Relaxed structures: amorphous Sn65In25Ga10 oxide

A learned potential made each cell by melting and quenching, and DFT then relaxed it at 0 K.

A cell of the glass, with its volume free (Ga3In9O64Sn23), relaxed in r2SCAN+rVV10:
99
Lattice="10.7429 0 0 0 10.7429 0 0 0 10.7429" pbc="T T T"
Sn 7.039 4.568 0.027
O 0.776 7.018 0.071
Sn 0.803 0.499 0.225
Sn 7.818 9.838 0.28
In 4.418 0.538 0.385
O 7.933 6.232 0.526
O 5.165 5.208 0.683
O 1.492 9.427 0.671
O 3.098 7.01 0.996
O 9.209 8.4 1.141
O 4.89 2.449 1.159
O 10.4 4.957 1.235
Sn 1.627 5.483 1.157
O 2.533 0.921 1.43
In 9.396 2.432 1.416
O 2.725 3.873 1.635
O 7.546 3.426 1.727
O 7.776 0.739 1.815
O 6.832 8.828 1.838
Ga 7.911 7.284 2.049
In 0.294 8.312 1.997
O 10.625 0.668 2.052
Sn 4.615 6.591 2.243
O 5.245 0.207 2.491
Sn 6.199 2.12 2.589
Sn 1.933 2.415 2.713
O 6.473 6.189 2.837
O 0.046 3.1 2.873
O 0.959 6.427 2.922
O 4.355 8.3 3.311
In 3.287 10.123 3.342
In 9.973 4.992 3.369
Sn 7.104 10.158 3.351
O 1.249 9.206 3.591
O 3.651 5.526 3.653
O 8.837 6.811 3.65
O 9.145 9.854 3.826
Sn 0.138 0.116 4.147
O 2.02 0.922 4.075
O 4.874 2.556 4.055
O 2.206 3.455 4.434
O 8.259 4.136 4.392
O 7.065 1.194 4.471
Sn 7.08 5.734 4.732
In 1.957 6.454 4.732
O 6.945 8.821 4.811
O 4.678 10.352 5.004
O 10.328 1.825 5.138
Sn 4.027 4.09 5.094
O 0.146 4.828 5.342
O 5.439 6.542 5.468
Sn 5.009 8.419 5.462
In 9.049 8.522 5.45
O 2.969 8.077 5.602
Ga 0.873 3.095 5.656
In 8.453 2.456 5.813
O 5.947 4.255 5.825
Sn 5.348 1.226 5.93
O 0.308 7.302 6.053
O 10.679 9.924 6.086
O 2.771 5.228 6.248
O 8.182 6.634 6.228
O 3.89 2.499 6.518
O 2.426 10.581 6.671
Sn 1.596 8.808 6.831
Sn 9.954 5.756 6.932
O 6.774 2.164 7.033
O 9.071 3.95 7.223
O 5.677 8.465 7.435
O 8.476 9.205 7.415
O 1.303 2.802 7.464
O 4.804 0.398 7.761
O 9.388 1.42 7.776
Sn 6.058 3.928 7.825
Sn 2.811 1.285 7.924
Sn 7.382 7.491 8.099
Sn 2.446 5.273 8.196
Sn 10.026 10.32 8.182
O 2.7 7.257 8.336
O 0.415 5.042 8.442
O 4.201 4.384 8.486
O 9.267 6.863 8.506
O 0.67 8.815 8.603
Sn 10.215 2.997 8.714
O 6.776 5.605 8.676
Ga 5.466 9.737 8.854
O 1.121 0.556 8.982
O 3.383 1.921 9.742
O 6.065 3.194 9.71
O 6.914 8.522 9.729
O 3.859 9.516 9.924
O 8.867 3.954 9.982
Sn 2.283 8.219 10.045
O 2.359 4.756 10.128
O 6.26 0.14 10.203
O 9.522 10.557 10.173
In 9.762 5.995 10.268
Sn 4.063 3.681 10.528
O 0.088 2.379 10.599

A cell of the glass, with its volume free (Ga4In8O64Sn23), relaxed in r2SCAN+rVV10:
99
Lattice="10.7162 0 0 0 10.7162 0 0 0 10.7162" pbc="T T T"
O 10.338 5.762 0.039
O 4.702 3.439 0.139
O 9.138 10.704 0.057
O 1.768 3.47 0.182
In 8.192 8.804 0.326
Sn 3.833 7.938 0.541
O 10.544 8.517 0.562
O 2.188 6.703 0.715
Sn 7.775 1.058 1.222
O 0.934 0.383 1.35
Sn 6.212 5.956 1.436
O 7.957 7.008 1.391
O 2.693 9.238 1.436
O 3.612 1.655 1.547
In 0.419 2.458 1.568
O 8.288 4.265 1.586
O 7.022 10.012 1.607
Sn 9.542 5.825 1.892
O 5.298 7.758 1.951
O 4.315 5.08 2.081
Sn 2.336 5.332 2.191
O 9.242 1.881 2.382
O 6.525 2.364 2.36
O 0.485 4.547 2.39
Sn 4.645 3.13 2.527
In 0.609 9.043 2.545
In 3.179 0.07 2.718
O 10.289 7.297 3.064
O 2.723 3.628 3.276
O 6.389 5.048 3.298
Ga 5.734 8.569 3.545
O 0.962 1.619 3.598
Sn 7.837 3.636 3.576
O 2.014 6.633 3.682
O 9.641 9.884 3.669
O 4.993 10.244 3.702
O 9.16 5.204 3.827
O 2.082 9.623 4.021
Sn 9.78 1.102 4.245
O 7.264 7.762 4.198
O 4.816 2.445 4.468
O 7.925 1.85 4.554
Sn 1.454 3.209 4.746
O 4.641 7.484 4.671
Sn 0.002 6.172 4.762
Ga 8.559 8.863 4.846
In 6.106 0.817 4.884
Sn 2.756 8.006 4.984
O 10.152 3.046 5.159
In 6.077 5.925 5.267
O 0.588 7.983 5.448
O 7.359 4.16 5.611
O 7.576 10.261 5.607
O 1.389 4.979 5.662
O 4.25 4.843 5.858
O 10.275 0.542 6.118
O 2.427 2.238 6.214
O 9.627 5.696 6.441
Sn 4.438 3.002 6.532
O 9.18 8.625 6.69
O 5.298 1.231 6.801
Sn 8.979 3.663 6.775
O 6.946 6.834 6.954
O 2.532 7.623 6.954
O 4.891 9.173 7.028
O 2.001 10.254 6.965
In 2.781 5.56 7.293
Sn 8.647 10.586 7.31
Sn 1.009 1.253 7.408
Sn 0.722 8.672 7.375
O 8.217 1.893 7.538
O 0.154 3.044 7.808
Sn 8.706 6.745 7.906
O 5.982 3.459 8.043
O 4.648 6.232 8.141
Sn 5.778 7.943 8.25
O 3.414 3.629 8.391
In 3.582 10.053 8.357
O 10.436 10.414 8.393
Sn 6.386 1.512 8.578
O 7.152 10.363 8.607
O 8.911 4.677 8.654
O 10.353 7.566 8.67
O 1.466 5.697 8.901
O 1.793 1.044 9.347
O 4.529 0.98 9.339
O 7.548 7.749 9.298
Sn 5.107 4.732 9.382
O 1.722 8.865 9.393
Sn 0.323 4.202 9.513
O 4.683 8.884 9.748
Sn 3.255 2.263 10.211
Ga 0.806 7.156 10.15
O 7.245 2.146 10.329
Sn 0.414 10.291 10.331
Ga 8.202 3.784 10.414
O 6.859 5.041 10.364
O 9.897 2.933 10.541
O 4.864 6.354 10.646

A cell of the glass, with its volume free (Ga3In9O64Sn23), relaxed in r2SCAN+rVV10:
99
Lattice="10.8424 0 0 0 10.8424 0 0 0 10.8424" pbc="T T T"
Sn 9.989 5.716 0.018
O 10.46 3.816 0.484
O 8 4.928 0.546
O 0.664 6.984 0.452
O 5.925 2.433 0.563
O 9.621 9.84 0.62
O 2.922 2.941 0.766
O 2.36 0.015 0.869
Sn 8.474 0.542 1.1
O 6.335 7.507 1.09
Sn 1.453 1.72 1.406
O 10.334 1.419 1.528
O 9.24 7.081 1.531
In 5.658 9.619 1.463
O 3.765 8.536 1.603
O 4.668 5.756 1.785
Sn 3.013 4.511 2.028
Sn 7.563 6.185 2.083
O 8.024 2.266 2.28
Sn 9.82 3.244 2.351
Ga 6.085 2.904 2.461
In 0.407 7.112 2.453
O 7.307 10.461 2.52
O 1.224 3.401 2.745
Sn 2.711 10.003 2.68
O 0.956 9.101 2.887
O 9.728 5.085 3.043
O 2.287 6.164 2.958
O 4.299 3.333 3.124
O 6.677 4.672 3.105
Sn 4.144 7.218 3.11
O 4.514 10.785 3.111
O 1.758 0.91 3.335
O 5.76 8.454 3.631
O 9.404 10.215 3.753
In 7.82 8.849 3.886
O 6.224 1.917 4.048
O 7.851 6.759 4.073
O 9.975 2.294 4.157
In 8.145 1.115 4.258
O 3.265 8.698 4.281
O 10.51 7.356 4.414
Sn 1.082 2.462 4.673
Sn 0.059 9.328 4.699
O 4.422 6.182 4.827
Ga 4.679 2.557 4.89
Sn 9.63 5.634 4.997
Sn 4.962 9.951 4.99
Sn 6.299 5.431 5.079
O 8.12 4.37 5.445
O 7.004 10.105 5.416
O 2.906 2.954 5.477
O 0.413 4.374 5.48
O 4.353 0.881 5.902
O 5.715 3.73 6.104
In 2.936 7.491 6.08
O 1.445 9.036 6.058
O 1.06 1.195 6.283
O 9.757 9.851 6.303
O 8.151 1.516 6.363
O 6.735 6.757 6.488
O 4.468 8.812 6.605
O 9.704 6.114 6.966
Sn 2.867 1.667 7.139
Sn 7.62 3.289 7.061
Sn 8.072 10.526 7.198
O 2.008 6.265 7.42
Sn 0.539 4.75 7.457
In 0.581 10.244 7.552
O 9.925 3.217 7.895
O 2.065 3.377 8.038
Sn 7.888 6.706 8.061
O 6.255 10.652 8.092
O 8.237 8.789 8.213
O 2.493 10.76 8.182
O 7.757 4.709 8.526
In 5.161 8.887 8.537
O 6.594 2.454 8.632
O 9.664 0.223 8.706
O 3.947 1.797 9.112
O 0.551 8.76 9.062
O 6.231 7.238 9.219
O 0.425 5.325 9.324
Sn 10.21 2.126 9.514
In 1.765 7.017 9.503
O 3.693 7.766 9.555
Sn 5.797 0.958 9.71
In 3.283 3.771 9.689
O 9.05 7.006 9.691
Sn 9.554 8.971 9.763
Ga 2.832 0.3 9.94
O 5.245 4.685 9.924
O 1.155 1.565 10.119
Sn 6.992 3.715 10.183
O 4.528 10.295 10.24
O 8.468 2.108 10.447
Sn 4.875 6.538 10.669
O 2.922 5.513 10.783
O 6.979 10.611 10.816

A cell of the glass, with its volume free (Ga4In10O67Sn23), relaxed in r2SCAN+rVV10:
104
Lattice="11.0552 0 0 0 11.0552 0 0 0 11.0552" pbc="T T T"
O 4.438 1.626 0.083
Sn 3.299 10.997 0.177
O 0.953 4.367 0.341
O 4.906 6.245 0.306
In 3.714 7.943 0.337
Sn 11.005 -0.001 0.385
O 10.254 6.723 0.414
O 6.851 8.677 0.351
O 9.463 9.616 0.442
O 10.821 2.002 0.505
In 7.92 3.795 0.817
Ga 7.055 10.551 0.766
O 7.301 1.769 0.957
O 2.083 7.059 1.298
O 2.313 1.121 1.452
Sn 6.479 6.848 1.525
Ga 3.764 2.305 1.742
O 3.352 9.595 1.823
O 9.646 4.255 1.895
O 5.611 10.892 2.026
Sn 0.592 3.361 2.054
O 8.397 7.498 2.077
O 6.876 5.015 2.215
O 2.632 3.624 2.304
O 0.108 10.432 2.252
O 8.146 10.809 2.263
Sn 9.991 6.142 2.424
O 4.857 7.619 2.414
Sn 9.452 9.344 2.572
In 2.783 5.684 2.736
In 1.637 8.849 2.778
O 5.251 2.49 2.903
Sn 6.891 1.218 2.972
O 10.823 7.914 2.967
Ga 4.976 9.457 3.027
O 0.689 5.243 3.08
O 10.964 2.252 3.509
O 7.881 2.834 3.715
O 4.464 5.272 3.817
Sn 6.123 4.096 3.894
O 6.493 8.672 3.961
O 2.171 7.206 4.195
O 9.683 6.047 4.475
O 9.235 9.827 4.463
O 1.396 10.116 4.528
In 5.166 7.122 4.664
O 4.105 9.164 4.693
O 6.703 0.453 4.86
Sn 9.754 2.945 4.87
O 6.769 5.721 4.88
Sn 0.581 6.409 5.141
In 7.408 9.615 5.57
Sn 10.749 10.315 5.617
O 5.644 3.166 5.677
O 0.239 4.314 5.663
Ga 8.33 5.958 5.775
O 9.991 1.203 5.876
Sn 2.844 10.063 5.898
O 8.486 3.933 6.035
O 10.964 8.129 6.1
O 7.977 7.758 6.299
O 3.789 0.668 6.403
O 4.503 6.257 6.429
In 5.991 1.244 6.639
O 2.935 3.394 6.736
O 1.779 6.113 6.882
Sn 4.801 4.304 7.043
O 9.33 10.036 7.122
O 1.133 10.775 7.051
O 6.223 10.219 7.337
Sn 1.183 4.237 7.405
O 9.244 5.901 7.515
O 2.815 8.87 7.502
Sn 9.524 7.976 7.584
Sn 3.385 6.98 7.931
In 9.471 0.905 7.976
Sn 3.025 1.698 7.968
O 10.315 2.907 8.034
O 6.634 4.843 7.976
O 7.644 1.991 8.111
Sn 8.513 3.993 8.069
O 4.936 2.317 8.24
O 4.015 5.138 8.754
O 5.315 7.496 8.815
Sn 1.279 9.719 8.843
O 1.652 2.798 8.894
O 0.367 5.111 9.006
O 10.928 8.236 9.04
O 8.094 8.4 9.026
Sn 6.186 9.291 9.134
O 2.743 0.173 9.199
O 10.807 0.14 9.425
Sn 5.838 5.631 9.699
O 2.494 7.496 9.658
In 6.199 1.921 10.004
Sn 11.008 3.331 9.995
O 9.013 3.804 10.048
O 6.928 10.978 10.022
O 4.528 9.607 10.392
In 0.995 6.381 10.549
O 6.239 3.878 10.562
O 7.532 6.21 10.826
Sn 8.762 7.858 10.811
O 1.516 9.828 10.906

A cell of the glass, with its volume free (Ga4In8O64Sn23), relaxed in r2SCAN+rVV10:
99
Lattice="10.7662 0 0 0 10.7662 0 0 0 10.7662" pbc="T T T"
O 6.232 10.242 0.155
O 5.991 2.059 0.324
Sn 9.148 4.287 0.304
O 2.571 7.105 0.334
O 10.215 6.133 0.396
In 9.593 8.542 0.43
O 2.88 1.379 0.529
O 9.118 10.547 0.604
O 8.455 2.407 0.831
Sn 4.671 0.635 0.938
O 4.611 4.306 1.223
O 7.521 4.974 1.233
In 1.588 10.465 1.303
O 0.491 1.778 1.438
Sn 1.187 6.277 1.441
O 1.628 4.234 1.452
O 3.598 9.826 1.521
O 0.522 8.4 1.731
O 5.841 7.922 1.872
Sn 6.242 3.454 1.968
O 8.568 7.64 2.166
O 9.809 4.33 2.293
In 9.255 0.991 2.356
O 4.873 1.651 2.746
O 7.482 10.678 2.716
In 3.999 8.326 2.938
Sn 0.601 3.157 2.97
O 2.23 6.834 3.028
Sn 8.437 5.741 3.076
O 0.144 10.504 3.122
Sn 7.239 8.719 3.243
O 7.291 2.389 3.405
O 6.59 4.829 3.468
Sn 10.653 8.557 3.733
O 10.313 6.591 3.886
O 1.901 1.79 3.99
Sn 6.138 0.72 4.075
O 9.941 2.111 4.112
O 5.626 9.549 4.099
O 2.831 9.572 4.111
O 4.057 4.31 4.221
O 1.278 4.418 4.324
Ga 2.803 5.739 4.402
O 4.341 6.92 4.477
O 7.219 6.979 4.455
O 8.838 9.074 4.573
Sn 3.426 2.588 4.899
O 8.988 4.723 4.855
In 0.661 0.444 5.139
Sn 5.68 5.521 5.124
Sn 8.211 2.934 5.162
O 7.603 1.013 5.531
O 0.685 9.02 5.51
O 4.889 1.423 5.562
Sn 10.754 5.441 5.609
O 1.86 6.161 6.012
Sn 2.802 9.077 5.979
O 6.511 3.851 6.072
In 8.127 7.81 6.186
O 4.885 8.936 6.62
O 2.214 0.131 6.675
O 10.195 0.981 6.735
O 4.329 5.582 6.684
O 3.174 3.131 6.817
O 9.655 6.609 6.819
O 0.549 3.982 7.023
O 6.742 6.367 7.093
O 8.62 3.144 7.191
Sn 8.34 0.374 7.274
O 7.561 9.356 7.401
In 4.957 2.274 7.647
Sn 2.405 4.912 7.662
O 2.787 8.193 7.731
Ga 7.256 4.545 7.803
Sn 4.895 7.157 7.835
Ga 5.453 10.081 8.029
Sn 10.361 2.563 8.129
O 6.586 0.842 8.285
Ga 2.294 0.245 8.559
O 4.124 0.578 8.611
O 1.047 6.014 8.739
O 5.794 3.799 8.763
O 3.552 6.116 8.949
In 9.748 6.531 8.906
O 9.037 1.163 9.013
O 1.219 1.677 8.983
O 8.48 4.908 9.197
O 5.153 8.663 9.186
Sn 1.826 7.817 9.408
O 10.648 8.341 9.382
O 2.975 3.732 9.465
O 5.898 6.299 9.85
O 10.638 3.55 9.932
O 8.092 7.928 9.951
O 1.96 9.83 9.964
Sn 4.613 4.815 10.116
Sn 7.65 0.907 10.457
Sn 1.636 2.817 10.682
Sn 6.306 8.052 10.712

A cell of the glass, with its volume free (Ga3In9O64Sn23), relaxed in r2SCAN+rVV10:
99
Lattice="10.7534 0 0 0 10.7534 0 0 0 10.7534" pbc="T T T"
Sn 1.789 4.724 0.007
Sn 10.723 7.496 0.096
O 5.899 5.256 0.661
O 1.235 2.899 0.777
Sn 5.183 7.214 0.816
O 9.286 8.917 0.823
O 2.058 10.569 0.815
O 9.065 3.133 0.864
O 0.199 5.678 1.079
O 3.044 5.627 1.293
O 3.912 1.706 1.485
O 4.449 8.926 1.536
O 8.233 5.672 1.59
O 7.527 0.164 1.802
O 10.414 0.911 1.819
O 0.883 8.384 1.763
Sn 1.844 1.452 1.987
Ga 10.386 9.8 2.03
O 6.809 3.009 2.349
Sn 8.582 1.919 2.463
Sn 6.604 5.027 2.645
In 2.687 8.909 2.727
O 5.779 6.937 2.832
In 9.828 5.257 2.919
In 5.967 9.757 2.868
Sn 2.882 4.963 3.129
In 4.938 2.412 3.228
O 4.787 4.479 3.308
O 2.405 2.887 3.431
O 1.882 0.05 3.461
O 9.81 3.197 3.563
O 5.016 0.52 3.76
O 3.009 6.847 3.837
O 9.884 9.796 3.791
O 0.958 5.093 3.855
O 7.939 4.964 4.143
O 4.316 8.97 4.299
O 8.004 1.49 4.431
O 9.997 6.939 4.476
O 7.058 9.722 4.621
O 1.618 8.693 4.839
Sn 4.965 7.159 4.858
In 8.678 8.542 5.041
Sn 1.167 6.752 5.1
Sn 0.54 10.426 5.062
Sn 1.385 3.317 5.217
O 6.975 7.305 5.249
O 0.284 1.633 5.284
O 2.83 4.755 5.311
O 5.169 2.564 5.351
In 6.229 0.698 5.515
Sn 9.21 2.624 5.525
Ga 3.247 9.341 5.832
O 5.453 5.446 5.856
Sn 7.472 5.516 5.981
O 10.539 4.091 6.203
O 9.95 9.647 6.447
Sn 4.285 3.917 6.477
O 3.644 7.63 6.459
O 7.732 3.615 6.552
O 1.905 10.486 6.612
O 4.424 10.603 6.62
O 2.636 2.653 6.718
O 1.127 6.593 7.09
O 8.72 6.483 7.212
Ga 3.079 1.017 7.27
O 9.104 1.541 7.29
O 6.599 0.727 7.609
O 6.056 8.035 7.841
O 5.423 3.313 8.043
O 3.611 5.192 7.973
In 10.353 5.291 8.033
Sn 9.756 10.558 8.238
Sn 7.416 2.418 8.276
Sn 2.871 7.041 8.277
In 5.345 9.847 8.414
Sn 7.628 7.377 8.825
O 3.224 8.988 8.815
O 0.649 0.879 8.898
O 8.302 9.288 8.873
O 8.888 3.685 9.034
O 3.472 0.872 9.102
O 6.9 5.474 9.071
O 0.737 4.02 9.215
Sn 5.016 4.815 9.44
O 0.302 9.051 9.434
Sn 1.921 10.243 9.662
O 8.814 0.842 9.822
O 9.277 6.46 9.774
O 1.543 6.585 9.769
O 4.316 6.713 9.848
In 10.397 2.379 10.135
O 5.834 0.058 10.241
O 6.531 2.861 10.182
O 3.675 3.602 10.266
Sn 4.743 1.825 10.446
Sn 8.012 4.59 10.644
O 6.78 8.152 10.705
Sn 7.751 10.067 10.74
